Relaxed crystal structures

Cs3As2I9 (P-3m1), relaxed in r2SCAN+rVV10:
{"group": "P-3m1", "cell": {"a": 8.173, "c": 10.048}, "sites": [["Cs", "1a", 0, 0, 0], ["Cs", "2d", "1/3", "2/3", 0.3245], ["As", "2d", "1/3", "2/3", 0.8119], ["I", "3e", 0.5, 0, 0], ["I", "6i", 0.1702, 0.8298, 0.6668]]}

Cs3Rh2I9 (P-3m1), relaxed in r2SCAN+rVV10:
{"group": "P-3m1", "cell": {"a": 7.914, "c": 9.772}, "sites": [["Cs", "1a", 0, 0, 0], ["Cs", "2d", "1/3", "2/3", 0.3324], ["Rh", "2d", "1/3", "2/3", 0.8297], ["I", "3e", 0.5, 0, 0], ["I", "6i", 0.1761, 0.8239, 0.6767]]}

Cs3Tl2Br9 (P-3m1), relaxed in r2SCAN+rVV10:
{"group": "P-3m1", "cell": {"a": 7.738, "c": 9.488}, "sites": [["Cs", "1a", 0, 0, 0], ["Cs", "2d", "1/3", "2/3", 0.3365], ["Tl", "2d", "1/3", "2/3", 0.8058], ["Br", "3e", 0.5, 0, 0], ["Br", "6i", 0.1616, 0.8384, 0.6674]]}

Cs3Tl2Cl9 (P-3m1), relaxed in r2SCAN+rVV10:
{"group": "P-3m1", "cell": {"a": 7.354, "c": 9.058}, "sites": [["Cs", "1a", 0, 0, 0], ["Cs", "2d", "1/3", "2/3", 0.3407], ["Tl", "2d", "1/3", "2/3", 0.8101], ["Cl", "3e", 0.5, 0, 0], ["Cl", "6i", 0.1634, 0.8366, 0.672]]}

Cs9Sb2I3 (P-3m1), relaxed in r2SCAN+rVV10:
{"group": "P-3m1", "cell": {"a": 9.66, "c": 12.035}, "sites": [["I", "1a", 0, 0, 0], ["I", "2d", "1/3", "2/3", 0.2483], ["Sb", "2d", "1/3", "2/3", 0.7988], ["Cs", "3e", 0.5, 0, 0], ["Cs", "6i", 0.1467, 0.8533, 0.6876]]}

Cs3Ir2Br9 (P-3m1), relaxed in r2SCAN+rVV10:
{"group": "P-3m1", "cell": {"a": 7.411, "c": 9.142}, "sites": [["Cs", "1a", 0, 0, 0], ["Cs", "2d", "1/3", "2/3", 0.3364], ["Ir", "2d", "1/3", "2/3", 0.8321], ["Br", "3e", 0.5, 0, 0], ["Br", "6i", 0.1772, 0.8228, 0.6803]]}

Cs2In3Br9 (P-3m1), relaxed in r2SCAN+rVV10:
{"group": "P-3m1", "cell": {"a": 7.572, "c": 9.371}, "sites": [["In", "1a", 0, 0, 0], ["Cs", "2d", "1/3", "2/3", 0.3399], ["In", "2d", "1/3", "2/3", 0.8107], ["Br", "3e", 0.5, 0, 0], ["Br", "6i", 0.162, 0.838, 0.676]]}

Cs3B2I9 (P-3m1), relaxed in r2SCAN+rVV10:
{"group": "P-3m1", "cell": {"a": 8.11, "c": 10.578}, "sites": [["Cs", "1a", 0, 0, 0], ["Cs", "2d", "1/3", "2/3", 0.2632], ["B", "2d", "1/3", "2/3", 0.6741], ["I", "3e", 0.5, 0, 0], ["I", "6i", 0.182, 0.818, 0.6595]]}
